Relaxed crystal structures

BiSF (P4/nmm), relaxed in r2SCAN+rVV10:
{"group": "P4/nmm", "origin": 2, "cell": {"a": 3.913, "c": 6.946}, "sites": [["Bi", "2c", 0.25, 0.25, 0.2373], ["F", "2a", 0.75, 0.25, 0], ["S", "2c", 0.25, 0.25, 0.6409]]}

BiSeBr (Pmn21), relaxed in r2SCAN+rVV10:
{"group": "Pmn2_1", "cell": {"a": 4.249, "b": 7.412, "c": 5.854}, "sites": [["Bi", "2a", 0, 0.1861, 0.025], ["Se", "2a", 0, 0.0732, 0.5715], ["Br", "2a", 0, 0.5685, 0.3564]]}

AsSeI (Pmn21), relaxed in r2SCAN:
{"group": "Pmn2_1", "cell": {"a": 3.958, "b": 8.949, "c": 5.505}, "sites": [["As", "2a", 0, 0.1091, 0.03], ["Se", "2a", 0, 0.0962, 0.4733], ["I", "2a", 0, 0.6531, 0.5293]]}
